Relaxed point defects in ZrO2 (P21/c)

Each is one defect in a periodic cell, named by the atoms that it adds and removes. Nearby atoms may have rearranged, and its site needn't be the most stable one. Unless it was free, the lattice is the bulk crystal's, which may come from another functional.

V in place of one Zr atom (O48VZr23, charge -3, atomic moments summing to 2 μB), loosely relaxed in r2SCAN:
72
Lattice="6.0163 -5.2254 -5.2712 6.0163 5.2254 -5.2712 3.4307 0 10.5131" pbc="T T T"
O 8.501 0.849 -7.055
Zr 10.287 -0.21 -6.823
Zr 7.329 2.428 -6.361
Zr 7.341 -2.885 -6.339
O 9.084 -1.756 -6.104
O 10.923 1.252 -5.385
O 11.404 -1.274 -5.161
O 6.263 -1.243 -5.15
O 6.247 3.977 -5.201
O 8.054 -3.472 -4.439
O 8.084 1.769 -4.437
Zr 9.76 -2.427 -4.186
Zr 9.843 2.855 -4.165
Zr 12.061 0.213 -3.753
Zr 6.913 0.233 -3.748
O 8.659 -0.836 -3.473
O 5.338 1.345 -2.763
O 10.481 1.348 -2.759
O 5.282 -3.879 -2.725
O 5.853 -1.349 -2.536
O 10.972 -1.346 -2.531
O 5.823 3.847 -2.502
O 2.527 0.849 -1.83
O 12.791 0.843 -1.824
O 7.653 0.853 -1.806
O 7.692 -4.358 -1.729
Zr 4.257 -0.238 -1.551
Zr 9.408 -0.221 -1.535
Zr 14.582 -0.194 -1.542
Zr 6.489 -2.863 -1.136
Zr 6.476 2.395 -1.109
O 3.091 -1.769 -0.851
O 8.237 -1.755 -0.844
O 8.23 3.452 -0.842
O 4.904 1.255 -0.135
O 10.043 1.266 -0.119
O 5.417 -1.268 0.084
O 10.556 -1.26 0.105
O 7.214 -3.452 0.84
O 7.227 1.759 0.824
O 12.369 1.762 0.819
Zr 8.98 -2.4 1.088
Zr 8.973 2.844 1.088
Zr 6.053 0.217 1.514
Zr 11.195 0.228 1.53
V 0.978 0.149 1.742
O 2.715 -0.876 1.801
O 12.935 -0.862 1.786
O 7.819 -0.843 1.78
O 7.798 4.376 1.781
O 9.663 -3.906 2.454
O 4.486 1.349 2.496
O 9.613 1.357 2.515
O 5.044 -1.35 2.724
O 10.122 -1.367 2.737
O 10.139 3.884 2.705
O 6.807 0.87 3.441
Zr 3.39 -0.234 3.699
Zr 8.544 -0.232 3.721
Zr 5.63 2.396 4.142
Zr 5.626 -2.838 4.154
O 7.332 -1.714 4.427
O 7.357 3.496 4.412
O 9.066 -3.832 4.98
O 4.064 1.274 5.127
O 9.194 1.276 5.134
O 4.532 -1.262 5.356
O 6.399 1.765 6.064
Zr 8.158 -2.452 6.341
Zr 8.158 2.897 6.331
Zr 5.228 0.224 6.744
O 6.96 -0.873 7.038

V in place of one Zr atom (O48VZr23, charge -2, atomic moments summing to 2.7 μB), loosely relaxed in r2SCAN:
72
Lattice="6.0163 -5.2254 -5.2712 6.0163 5.2254 -5.2712 3.4307 0 10.5131" pbc="T T T"
O 8.506 0.853 -7.061
Zr 10.29 -0.21 -6.817
Zr 7.335 2.43 -6.363
Zr 7.347 -2.884 -6.338
O 9.078 -1.749 -6.094
O 10.931 1.254 -5.377
O 11.405 -1.277 -5.157
O 6.261 -1.244 -5.153
O 6.244 3.972 -5.209
O 8.057 -3.481 -4.448
O 8.087 1.762 -4.445
Zr 9.754 -2.43 -4.187
Zr 9.836 2.852 -4.167
Zr 6.913 0.233 -3.751
Zr 12.057 0.21 -3.75
O 8.651 -0.847 -3.463
O 5.342 1.343 -2.765
O 10.482 1.348 -2.752
O 5.277 -3.877 -2.718
O 5.851 -1.347 -2.532
O 10.965 -1.343 -2.522
O 5.822 3.851 -2.504
O 7.699 -4.336 -1.752
O 2.534 0.857 -1.839
O 7.663 0.869 -1.816
O 12.807 0.869 -1.84
Zr 4.256 -0.238 -1.55
Zr 9.399 -0.22 -1.537
Zr 14.587 -0.193 -1.543
Zr 6.483 -2.861 -1.135
Zr 6.468 2.398 -1.116
O 3.09 -1.765 -0.844
O 8.225 -1.739 -0.828
O 8.218 3.474 -0.832
O 4.91 1.256 -0.134
O 10.057 1.268 -0.126
O 5.415 -1.269 0.094
O 10.549 -1.262 0.112
O 7.23 -3.477 0.828
O 7.24 1.739 0.807
O 12.38 1.743 0.808
Zr 8.975 -2.403 1.086
Zr 8.97 2.843 1.085
Zr 6.054 0.217 1.511
Zr 11.208 0.223 1.532
V 0.977 0.147 1.729
O 2.707 -0.884 1.807
O 7.798 -0.869 1.797
O 12.926 -0.879 1.802
O 7.781 4.349 1.799
O 9.667 -3.907 2.448
O 4.493 1.34 2.497
O 9.625 1.355 2.5
O 10.103 -1.361 2.739
O 5.023 -1.35 2.738
O 10.134 3.883 2.699
O 6.825 0.895 3.421
Zr 3.374 -0.224 3.695
Zr 8.544 -0.228 3.727
Zr 5.637 2.401 4.145
Zr 5.634 -2.835 4.155
O 7.325 -1.698 4.441
O 7.337 3.527 4.435
O 9.069 -3.83 4.978
O 4.076 1.277 5.12
O 9.198 1.277 5.123
O 4.525 -1.265 5.354
O 6.414 1.745 6.048
Zr 8.166 -2.456 6.347
Zr 8.162 2.898 6.332
Zr 5.237 0.221 6.748
O 6.952 -0.89 7.049

V in place of one Zr atom (O96VZr47, charge +1), loosely relaxed in r2SCAN:
144
Lattice="-4.2926 10.4509 -5.2517 -4.2926 -10.4509 -5.2517 -6.8782 0 10.5326" pbc="T T T"
V -7.535 0.28 -8.963
O -9.117 1.247 -8.097
O -8.796 -1.389 -7.702
O -6.967 0.816 -7.151
O -6.928 -4.352 -7.052
Zr -10.331 -0.243 -6.775
Zr -8.113 2.388 -6.371
Zr -8.118 -2.838 -6.329
O -6.378 -1.737 -6.061
O -6.374 3.46 -6.077
O -4.537 -9.104 -5.414
O -4.536 -3.956 -5.359
O -9.679 1.277 -5.4
O -4.543 1.261 -5.366
O -4.515 6.539 -5.35
O -9.207 -1.268 -5.101
O -7.332 1.698 -4.477
O -7.352 -3.485 -4.407
O -7.335 6.978 -4.405
Zr -5.61 -7.646 -4.161
Zr -10.779 -2.391 -4.124
Zr -5.623 -2.401 -4.125
Zr -5.632 2.829 -4.138
Zr -5.588 8.101 -4.092
Zr -8.535 -5.013 -3.706
Zr -3.395 -5.011 -3.719
Zr -8.536 0.214 -3.718
Zr -3.383 0.214 -3.71
Zr -3.399 5.445 -3.713
Zr -8.539 5.456 -3.71
O -6.805 -6.104 -3.429
O -11.977 -0.879 -3.403
O -6.804 -0.878 -3.42
O -6.822 4.336 -3.428
O -10.118 -3.88 -2.71
O -4.948 -3.889 -2.722
O -10.112 1.341 -2.739
O -4.962 1.343 -2.731
O -4.967 6.551 -2.722
O -4.501 -6.607 -2.505
O -9.637 -1.342 -2.485
O -4.467 -1.348 -2.485
O -9.647 3.881 -2.485
O -4.483 3.881 -2.5
O -7.788 -4.352 -1.783
O -2.627 -4.358 -1.793
O -12.945 0.895 -1.783
O -7.781 0.881 -1.802
O -2.634 0.878 -1.8
O -7.792 6.099 -1.787
Zr -6.057 -5.444 -1.51
Zr -11.212 -0.208 -1.508
Zr -6.049 -0.221 -1.504
Zr -6.058 5.009 -1.505
Zr -8.969 -2.827 -1.081
Zr -3.789 -2.823 -1.064
Zr -8.969 2.391 -1.092
Zr -3.824 2.399 -1.088
Zr -8.978 7.619 -1.078
O -7.252 -6.95 -0.785
O -12.397 -1.724 -0.768
O -7.243 -1.734 -0.79
O -2.013 -1.74 -0.78
O -7.25 3.488 -0.792
O -2.087 3.492 -0.808
O -7.25 8.723 -0.785
O -5.376 -3.951 -0.096
O -10.572 -3.932 -0.077
O -10.563 1.278 -0.092
O -5.397 1.273 -0.097
O -10.554 6.488 -0.088
O -5.397 6.491 -0.089
O -10.077 -6.478 0.131
O -4.903 -6.496 0.125
O -10.073 -1.261 0.145
O -4.906 -1.268 0.138
O -4.916 3.955 0.131
O -10.078 3.956 0.153
O -8.216 -8.72 0.829
O -8.219 -3.49 0.84
O -8.232 1.741 0.839
O -3.057 1.731 0.822
O -8.224 6.972 0.842
O -13.38 -3.459 0.871
O -13.453 1.58 0.9
Zr -6.485 -7.617 1.112
Zr -11.643 -2.415 1.11
Zr -6.483 -2.394 1.126
Zr -6.491 2.835 1.124
Zr -11.6 2.852 1.147
Zr -9.403 -5.003 1.549
Zr -9.409 0.221 1.544
Zr -4.255 0.226 1.546
Zr -9.404 5.464 1.552
O -7.694 -0.885 1.842
O -2.542 -0.885 1.841
O -13.001 -0.814 1.81
O -7.679 4.361 1.838
O -7.691 -6.12 1.857
O -12.851 4.302 1.865
O -10.976 -3.88 2.54
O -5.836 -3.886 2.537
O -11.016 1.341 2.533
O -5.835 1.342 2.533
O -10.986 6.568 2.547
O -10.602 -1.337 2.75
O -10.509 -6.57 2.756
O -5.359 -1.342 2.773
O -10.498 3.882 2.766
O -5.35 3.881 2.76
O -10.507 9.117 2.821
O -3.467 0.904 3.436
O -8.665 -4.363 3.481
O -8.681 0.863 3.469
O -8.656 6.124 3.478
Zr -6.917 5.014 3.746
Zr -6.934 -5.455 3.761
Zr -12.083 -5.439 3.763
Zr -12.082 -0.216 3.791
Zr -6.931 -0.221 3.758
Zr -12.071 5.017 3.773
Zr -9.877 -8.042 4.129
Zr -9.848 -2.833 4.186
Zr -9.841 2.395 4.182
Zr -4.678 2.39 4.164
Zr -9.828 7.634 4.193
O -8.132 -6.99 4.525
O -8.126 -1.738 4.471
O -8.114 3.492 4.452
O -6.26 1.272 5.152
O -10.917 -6.487 5.399
O -10.927 -1.271 5.409
O -5.795 -1.272 5.409
O -10.945 3.969 5.399
O -10.868 9.385 5.564
O -9.085 -3.5 6.102
O -9.097 1.747 6.095
Zr -7.361 -2.391 6.4
Zr -7.36 2.839 6.363
Zr -5.113 0.22 6.798
O -8.529 -0.869 7.109
O -8.538 4.363 7.086
O -6.689 1.35 7.766
Zr -7.771 -0.177 9.046

V in place of one Zr atom (O96VZr47, charge -1, atomic moments summing to 1.8 μB), relaxed in r2SCAN:
144
Lattice="-4.2926 10.4509 -5.2517 -4.2926 -10.4509 -5.2517 -6.8782 0 10.5326" pbc="T T T"
V -7.678 0.219 -8.921
O -8.764 -1.346 -7.765
O -6.923 -4.355 -7.062
O -6.931 0.886 -7.124
Zr -10.32 -0.216 -6.791
Zr -8.109 -2.827 -6.362
Zr -8.107 2.373 -6.38
O -6.382 -1.737 -6.063
O -6.372 3.482 -6.073
O -4.533 -3.958 -5.37
O -9.683 1.268 -5.359
O -4.532 1.267 -5.378
O -4.528 6.492 -5.369
O -4.546 -9.181 -5.348
O -9.198 -1.27 -5.13
O -7.344 1.718 -4.454
O -7.353 -3.485 -4.431
O -7.344 6.964 -4.431
Zr -5.622 2.823 -4.155
Zr -5.594 -7.659 -4.141
Zr -10.777 -2.397 -4.145
Zr -5.622 -2.393 -4.148
Zr -5.583 8.094 -4.147
Zr -8.527 -5.01 -3.719
Zr -3.388 -5.006 -3.731
Zr -8.543 0.219 -3.721
Zr -3.38 0.211 -3.728
Zr -3.386 5.441 -3.73
Zr -8.531 5.451 -3.727
O -6.802 -6.107 -3.436
O -11.958 -0.876 -3.434
O -6.81 -0.876 -3.433
O -6.807 4.343 -3.439
O -4.968 -9.125 -2.732
O -10.114 -3.885 -2.73
O -4.959 -3.883 -2.737
O -10.113 1.347 -2.73
O -4.959 1.337 -2.742
O -4.955 6.566 -2.741
O -4.473 -6.573 -2.51
O -9.632 -1.348 -2.499
O -4.479 -1.347 -2.505
O -9.634 3.881 -2.497
O -4.478 3.876 -2.508
O -7.785 -4.354 -1.798
O -2.631 -4.353 -1.809
O -12.928 0.867 -1.806
O -7.785 0.877 -1.803
O -2.632 0.868 -1.803
O -7.784 6.091 -1.801
Zr -6.051 -5.449 -1.522
Zr -11.209 -0.224 -1.507
Zr -6.056 -0.222 -1.517
Zr -6.049 5.003 -1.52
Zr -8.979 -2.837 -1.084
Zr -3.805 -2.832 -1.088
Zr -8.975 2.397 -1.085
Zr -3.809 2.388 -1.097
Zr -8.965 7.615 -1.088
O -7.24 -6.964 -0.806
O -12.382 -1.755 -0.808
O -7.244 -1.741 -0.805
O -2.082 -1.731 -0.812
O -7.24 3.488 -0.804
O -2.082 3.477 -0.816
O -7.235 8.705 -0.81
O -10.547 -3.963 -0.098
O -5.388 -3.956 -0.108
O -10.539 1.262 -0.102
O -5.395 1.267 -0.11
O -10.548 6.491 -0.1
O -5.388 6.491 -0.112
O -10.066 -6.496 0.137
O -4.908 -6.492 0.119
O -10.064 -1.269 0.135
O -4.915 -1.269 0.124
O -10.072 3.952 0.133
O -4.909 3.956 0.124
O -8.213 -8.709 0.827
O -13.375 -3.497 0.838
O -8.217 -3.492 0.832
O -13.382 1.711 0.843
O -8.212 1.736 0.829
O -3.07 1.74 0.825
O -8.217 6.957 0.83
Zr -6.48 -7.614 1.11
Zr -11.672 -2.367 1.131
Zr -6.487 -2.398 1.113
Zr -11.689 2.8 1.123
Zr -6.484 2.833 1.113
Zr -9.413 -5.007 1.55
Zr -9.402 0.218 1.54
Zr -4.247 0.219 1.536
Zr -9.415 5.437 1.545
O -7.672 -6.098 1.827
O -12.86 -0.864 1.817
O -7.671 -0.878 1.825
O -2.53 -0.882 1.817
O -7.675 4.349 1.825
O -12.826 4.364 1.835
O -10.982 -3.877 2.537
O -5.82 -3.883 2.521
O -10.965 1.34 2.532
O -5.826 1.344 2.524
O -10.983 6.574 2.532
O -10.499 -6.576 2.77
O -10.508 -1.339 2.76
O -5.345 -1.349 2.754
O -10.503 3.877 2.77
O -5.343 3.88 2.755
O -10.49 9.108 2.757
O -8.653 -4.352 3.467
O -8.643 0.872 3.461
O -3.495 0.872 3.452
O -8.657 6.094 3.464
Zr -6.921 -5.452 3.749
Zr -12.104 -0.213 3.716
Zr -6.916 -0.222 3.744
Zr -6.923 5.008 3.747
Zr -12.069 -5.456 3.758
Zr -12.069 5.005 3.756
Zr -9.835 -8.097 4.215
Zr -9.844 -2.827 4.172
Zr -9.835 2.39 4.172
Zr -4.677 2.39 4.162
Zr -9.843 7.636 4.182
O -8.109 -6.971 4.458
O -8.105 -1.739 4.453
O -8.1 3.481 4.458
O -6.253 1.265 5.156
O -10.926 -6.491 5.401
O -10.93 -1.273 5.394
O -5.772 -1.271 5.382
O -10.926 3.953 5.396
O -10.913 9.197 5.393
O -9.085 -3.481 6.092
O -9.079 1.736 6.095
Zr -7.35 -2.39 6.376
Zr -7.343 2.827 6.383
Zr -5.105 0.219 6.794
O -8.528 -0.876 7.09
O -8.531 4.345 7.088
O -6.682 1.335 7.792
Zr -7.754 -0.214 9.037

V in place of one Zr atom (O96VZr47, atomic moments summing to 0.9 μB), loosely relaxed in r2SCAN:
144
Lattice="-4.2926 10.4509 -5.2517 -4.2926 -10.4509 -5.2517 -6.8782 0 10.5326" pbc="T T T"
V -7.583 0.289 -8.928
O -9.166 1.296 -8.037
O -8.762 -1.347 -7.747
O -6.924 -4.352 -7.057
O -6.929 0.873 -7.146
Zr -10.318 -0.224 -6.79
Zr -8.111 -2.826 -6.353
Zr -8.108 2.391 -6.37
O -6.378 -1.731 -6.061
O -6.37 3.472 -6.073
O -4.524 -9.171 -5.356
O -4.536 -3.958 -5.364
O -9.677 1.278 -5.379
O -4.539 1.259 -5.374
O -4.525 6.503 -5.363
O -9.202 -1.268 -5.12
O -7.335 1.705 -4.468
O -7.353 -3.483 -4.424
O -7.336 6.968 -4.42
Zr -5.602 -7.648 -4.145
Zr -10.777 -2.393 -4.135
Zr -5.623 -2.396 -4.136
Zr -5.624 2.823 -4.147
Zr -5.571 8.103 -4.129
Zr -8.531 -5.008 -3.715
Zr -3.392 -5.006 -3.727
Zr -8.539 0.216 -3.721
Zr -3.378 0.21 -3.717
Zr -3.391 5.441 -3.721
Zr -8.53 5.455 -3.719
O -6.803 -6.104 -3.433
O -11.967 -0.874 -3.42
O -6.807 -0.876 -3.427
O -6.811 4.338 -3.433
O -10.116 -3.881 -2.721
O -4.954 -3.886 -2.731
O -10.112 1.344 -2.733
O -4.957 1.339 -2.736
O -4.957 6.566 -2.732
O -4.486 -6.584 -2.503
O -9.636 -1.342 -2.491
O -4.475 -1.348 -2.494
O -9.643 3.882 -2.487
O -4.48 3.878 -2.504
O -7.788 -4.35 -1.791
O -2.629 -4.359 -1.805
O -12.942 0.879 -1.783
O -7.785 0.881 -1.803
O -2.627 0.87 -1.798
O -7.787 6.096 -1.794
Zr -6.055 -5.442 -1.515
Zr -11.213 -0.216 -1.506
Zr -6.054 -0.22 -1.51
Zr -6.052 5.006 -1.513
Zr -8.978 -2.83 -1.08
Zr -3.795 -2.83 -1.075
Zr -8.975 2.395 -1.085
Zr -3.812 2.39 -1.094
Zr -8.97 7.62 -1.084
O -7.244 -6.954 -0.795
O -12.389 -1.744 -0.791
O -7.246 -1.735 -0.795
O -2.053 -1.737 -0.8
O -7.246 3.489 -0.798
O -2.077 3.477 -0.811
O -7.236 8.718 -0.802
O -5.384 -3.952 -0.1
O -10.562 -3.946 -0.086
O -10.562 1.272 -0.092
O -5.393 1.27 -0.104
O -10.551 6.49 -0.095
O -5.391 6.494 -0.104
O -10.072 -6.487 0.137
O -4.906 -6.494 0.124
O -10.077 -1.263 0.143
O -4.911 -1.268 0.132
O -4.912 3.955 0.128
O -10.085 3.948 0.151
O -8.217 -8.713 0.832
O -13.373 -3.493 0.846
O -8.221 -3.491 0.837
O -8.224 1.738 0.834
O -3.058 1.737 0.824
O -8.22 6.966 0.835
O -13.444 1.664 0.893
Zr -6.486 -7.613 1.115
Zr -11.676 -2.381 1.122
Zr -6.488 -2.397 1.12
Zr -11.645 2.827 1.144
Zr -6.488 2.834 1.119
Zr -9.408 0.22 1.543
Zr -4.246 0.223 1.541
Zr -9.408 5.452 1.55
Zr -9.414 -5.003 1.551
O -7.684 -6.108 1.845
O -12.957 -0.855 1.819
O -7.684 -0.88 1.833
O -2.526 -0.88 1.825
O -12.842 4.326 1.846
O -7.678 4.354 1.831
O -10.986 -3.873 2.536
O -5.828 -3.885 2.531
O -10.994 1.341 2.53
O -5.827 1.343 2.529
O -10.988 6.571 2.54
O -10.503 -6.576 2.771
O -10.566 -1.333 2.753
O -5.349 -1.343 2.761
O -10.505 3.873 2.763
O -5.347 3.883 2.758
O -10.496 9.11 2.774
O -3.474 0.894 3.443
O -8.663 -4.359 3.475
O -8.663 0.866 3.465
O -8.659 6.106 3.468
Zr -6.923 -0.221 3.75
Zr -6.925 5.013 3.749
Zr -6.933 -5.457 3.759
Zr -12.076 -5.447 3.761
Zr -12.094 -0.215 3.753
Zr -12.071 5.008 3.763
Zr -9.863 -8.075 4.177
Zr -9.849 -2.83 4.177
Zr -9.84 2.389 4.177
Zr -4.676 2.393 4.165
Zr -9.843 7.64 4.189
O -8.126 -6.99 4.499
O -8.118 -1.738 4.458
O -8.109 3.484 4.458
O -6.256 1.268 5.156
O -10.922 -6.494 5.401
O -10.93 -1.273 5.401
O -5.782 -1.269 5.391
O -10.933 3.957 5.398
O -10.875 9.248 5.446
O -9.086 -3.492 6.094
O -9.086 1.739 6.094
Zr -7.357 -2.392 6.383
Zr -7.351 2.833 6.376
Zr -5.11 0.22 6.799
O -8.529 -0.876 7.1
O -8.535 4.351 7.09
O -6.687 1.345 7.789
Zr -7.754 -0.209 9.046

Nb in place of one Zr atom (NbO48Zr23, charge -1, atomic moments summing to 1.8 μB), loosely relaxed in r2SCAN:
72
Lattice="6.0163 -5.2254 -5.2712 6.0163 5.2254 -5.2712 3.4307 0 10.5131" pbc="T T T"
O 8.509 0.845 -7.065
Zr 10.279 -0.21 -6.804
Zr 7.367 -2.857 -6.35
Zr 7.344 2.401 -6.376
O 9.09 -1.745 -6.102
O 10.925 1.265 -5.366
O 6.264 -1.267 -5.153
O 11.42 -1.266 -5.162
O 6.268 3.915 -5.21
O 8.111 -3.441 -4.465
O 8.091 1.751 -4.45
Zr 9.81 -2.4 -4.184
Zr 9.824 2.847 -4.168
Zr 6.921 0.222 -3.75
Zr 12.067 0.219 -3.746
O 8.668 -0.841 -3.466
O 5.347 1.341 -2.761
O 10.499 1.353 -2.751
O 5.25 -3.864 -2.695
O 5.843 -1.341 -2.525
O 10.983 -1.34 -2.522
O 5.817 3.854 -2.515
O 7.66 -4.341 -1.83
O 2.534 0.864 -1.832
O 7.671 0.871 -1.819
O 12.834 0.881 -1.836
Zr 14.578 -0.219 -1.551
Zr 4.256 -0.227 -1.539
Zr 9.403 -0.217 -1.54
Zr 6.481 -2.84 -1.113
Zr 6.483 2.395 -1.118
O 3.088 -1.764 -0.84
O 8.226 -1.741 -0.829
O 8.219 3.49 -0.831
O 4.92 1.264 -0.131
O 10.063 1.27 -0.131
O 5.406 -1.266 0.107
O 10.549 -1.267 0.107
O 7.249 -3.494 0.805
O 7.246 1.74 0.805
O 12.381 1.748 0.805
Zr 8.977 -2.397 1.09
Zr 8.977 2.84 1.081
Zr 6.058 0.225 1.514
Zr 11.214 0.218 1.524
Nb 0.853 0.223 1.553
O 2.644 -0.876 1.8
O 7.786 -0.879 1.799
O 12.931 -0.876 1.799
O 7.787 4.347 1.806
O 9.648 -3.892 2.494
O 4.487 1.349 2.505
O 9.626 1.349 2.496
O 10.112 -1.354 2.735
O 4.971 -1.338 2.739
O 10.132 3.88 2.704
O 6.816 0.879 3.432
Zr 3.376 -0.213 3.699
Zr 8.548 -0.228 3.723
Zr 5.629 -2.832 4.155
Zr 5.631 2.395 4.15
O 7.356 -1.735 4.433
O 7.347 3.508 4.436
O 9.161 -3.939 5.122
O 4.052 1.271 5.131
O 9.199 1.258 5.124
O 4.534 -1.262 5.356
O 6.39 1.748 6.06
Zr 8.139 2.866 6.344
Zr 8.137 -2.416 6.355
Zr 5.215 0.221 6.765
O 6.944 -0.872 7.049

Nb in place of one Zr atom (NbO48Zr23, atomic moments summing to 0.9 μB), relaxed in r2SCAN:
72
Lattice="6.0163 -5.2254 -5.2712 6.0163 5.2254 -5.2712 3.4307 0 10.5131" pbc="T T T"
O 8.538 0.875 -7.089
Zr 10.272 -0.221 -6.802
Zr 7.353 -2.833 -6.381
Zr 7.357 2.395 -6.374
O 9.081 -1.746 -6.081
O 10.93 1.265 -5.388
O 6.259 -1.266 -5.152
O 11.41 -1.275 -5.156
O 6.307 3.965 -5.147
O 8.092 -3.508 -4.462
O 8.113 1.72 -4.464
Zr 9.835 -2.396 -4.17
Zr 9.827 2.834 -4.173
Zr 12.078 0.217 -3.75
Zr 6.922 0.221 -3.745
O 8.648 -0.887 -3.454
O 10.503 1.342 -2.761
O 5.352 1.351 -2.754
O 5.332 -3.886 -2.739
O 5.824 -1.347 -2.521
O 10.986 -1.347 -2.528
O 5.836 3.887 -2.512
O 7.634 -4.381 -1.846
O 2.526 0.876 -1.825
O 7.679 0.871 -1.824
O 12.841 0.882 -1.839
Zr 4.251 -0.218 -1.533
Zr 9.409 -0.222 -1.541
Zr 14.573 -0.217 -1.548
Zr 6.48 -2.828 -1.108
Zr 6.495 2.393 -1.112
O 8.228 -1.754 -0.836
O 3.081 -1.746 -0.821
O 8.222 3.491 -0.821
O 4.916 1.266 -0.124
O 10.071 1.267 -0.133
O 5.404 -1.27 0.111
O 10.551 -1.27 0.101
O 7.253 -3.501 0.791
O 7.246 1.736 0.805
O 12.401 1.735 0.792
Zr 8.974 -2.394 1.087
Zr 8.979 2.835 1.09
Nb 0.901 0.24 1.546
Zr 6.059 0.222 1.517
Zr 11.216 0.219 1.513
O 2.605 -0.903 1.814
O 7.784 -0.881 1.802
O 12.936 -0.886 1.808
O 7.79 4.345 1.812
O 9.64 -3.881 2.498
O 4.476 1.342 2.509
O 9.637 1.343 2.497
O 4.952 -1.341 2.739
O 10.116 -1.343 2.732
O 10.124 3.882 2.729
O 6.814 0.878 3.434
Zr 3.386 -0.225 3.721
Zr 8.544 -0.217 3.721
Zr 5.629 -2.835 4.15
Zr 5.637 2.393 4.156
O 7.363 -1.741 4.434
O 7.375 3.497 4.444
O 9.218 -3.958 5.141
O 4.053 1.266 5.132
O 9.208 1.274 5.127
O 4.537 -1.267 5.367
O 6.392 1.746 6.065
Zr 8.117 -2.397 6.35
Zr 8.137 2.858 6.355
Zr 5.208 0.224 6.773
O 6.931 -0.877 7.06

Nb in place of one Zr atom (NbO96Zr47, charge +1), relaxed in r2SCAN:
144
Lattice="-4.2926 10.4509 -5.2517 -4.2926 -10.4509 -5.2517 -6.8782 0 10.5326" pbc="T T T"
Nb -7.67 0.246 -8.985
O -9.201 1.312 -8.035
O -8.745 -1.314 -7.763
O -6.928 -4.35 -7.053
O -6.959 0.848 -7.102
Zr -10.356 -0.226 -6.761
Zr -8.109 -2.826 -6.341
Zr -8.114 2.41 -6.339
O -6.376 -1.733 -6.069
O -6.378 3.473 -6.07
O -4.535 -3.96 -5.363
O -9.684 1.276 -5.376
O -4.547 1.265 -5.369
O -4.529 6.515 -5.362
O -4.504 -9.199 -5.338
O -9.209 -1.268 -5.128
O -7.358 -3.481 -4.427
O -7.35 1.729 -4.445
O -7.352 6.972 -4.417
Zr -5.639 -7.604 -4.149
Zr -10.783 -2.392 -4.13
Zr -5.625 -2.395 -4.138
Zr -5.628 2.836 -4.139
Zr -5.625 8.064 -4.128
Zr -8.549 -5.002 -3.714
Zr -3.39 -5.008 -3.723
Zr -8.54 0.217 -3.72
Zr -3.394 0.22 -3.723
Zr -8.545 5.448 -3.709
Zr -3.394 5.45 -3.718
O -6.812 -6.091 -3.434
O -11.972 -0.87 -3.418
O -6.807 -0.872 -3.433
O -6.812 4.354 -3.432
O -10.121 -3.878 -2.72
O -4.959 -3.883 -2.73
O -10.117 1.342 -2.73
O -4.962 1.349 -2.732
O -4.966 6.587 -2.724
O -4.497 -6.584 -2.5
O -9.639 -1.339 -2.494
O -4.477 -1.345 -2.498
O -9.644 3.883 -2.49
O -4.484 3.888 -2.501
O -2.635 -4.357 -1.802
O -7.793 -4.348 -1.794
O -12.952 0.882 -1.776
O -7.789 0.876 -1.801
O -2.63 0.877 -1.804
O -7.794 6.103 -1.792
Zr -6.063 -5.437 -1.508
Zr -11.214 -0.212 -1.506
Zr -6.056 -0.218 -1.511
Zr -6.063 5.011 -1.507
Zr -8.974 -2.825 -1.083
Zr -3.812 -2.83 -1.086
Zr -8.973 2.394 -1.087
Zr -3.826 2.397 -1.093
Zr -8.982 7.622 -1.083
O -7.245 -6.959 -0.797
O -12.399 -1.736 -0.789
O -7.242 -1.735 -0.797
O -2.052 -1.746 -0.801
O -7.245 3.487 -0.799
O -2.079 3.479 -0.811
O -7.244 8.716 -0.799
O -5.389 -3.953 -0.099
O -10.562 -3.942 -0.086
O -10.561 1.276 -0.091
O -5.394 1.271 -0.1
O -10.555 6.493 -0.092
O -5.396 6.498 -0.099
O -10.074 -6.488 0.137
O -4.911 -6.495 0.129
O -10.077 -1.263 0.138
O -4.908 -1.268 0.131
O -10.078 3.954 0.145
O -4.914 3.957 0.129
O -8.225 -8.713 0.838
O -13.377 -3.475 0.85
O -8.223 -3.484 0.837
O -8.228 1.742 0.837
O -3.057 1.735 0.823
O -8.225 6.972 0.837
O -13.403 1.676 0.884
Zr -6.494 -7.619 1.119
Zr -11.649 -2.4 1.114
Zr -6.49 -2.392 1.122
Zr -11.619 2.842 1.141
Zr -6.491 2.833 1.121
Zr -9.406 -5.003 1.547
Zr -9.409 0.222 1.545
Zr -4.254 0.222 1.541
Zr -9.401 5.45 1.544
O -7.682 -6.106 1.841
O -7.684 -0.874 1.834
O -2.518 -0.876 1.831
O -12.912 -0.845 1.815
O -12.84 4.326 1.846
O -7.674 4.357 1.832
O -10.984 -3.877 2.533
O -5.833 -3.883 2.533
O -11.003 1.345 2.535
O -5.827 1.344 2.533
O -10.983 6.565 2.539
O -10.5 -6.573 2.768
O -10.556 -1.337 2.757
O -5.35 -1.339 2.762
O -10.5 3.88 2.763
O -5.347 3.884 2.759
O -10.507 9.107 2.789
O -8.663 -4.359 3.473
O -8.669 0.868 3.468
O -3.484 0.888 3.451
O -8.654 6.103 3.467
Zr -6.919 5.009 3.749
Zr -12.076 -5.439 3.757
Zr -6.93 -5.448 3.754
Zr -12.076 -0.215 3.771
Zr -6.928 -0.217 3.754
Zr -12.075 5.011 3.761
Zr -9.849 -8.049 4.159
Zr -9.844 -2.832 4.178
Zr -9.84 2.395 4.179
Zr -4.684 2.398 4.17
Zr -9.827 7.615 4.175
O -8.12 -6.982 4.489
O -8.116 -1.74 4.462
O -8.11 3.488 4.459
O -6.262 1.271 5.163
O -10.927 -6.503 5.4
O -10.932 -1.265 5.397
O -5.786 -1.268 5.398
O -10.937 3.967 5.399
O -10.886 9.245 5.458
O -9.088 -3.491 6.097
O -9.094 1.745 6.096
Zr -7.358 -2.397 6.383
Zr -7.359 2.837 6.376
Zr -5.118 0.22 6.803
O -8.538 -0.871 7.096
O -8.539 4.361 7.09
O -6.698 1.351 7.798
Zr -7.789 -0.214 9.006
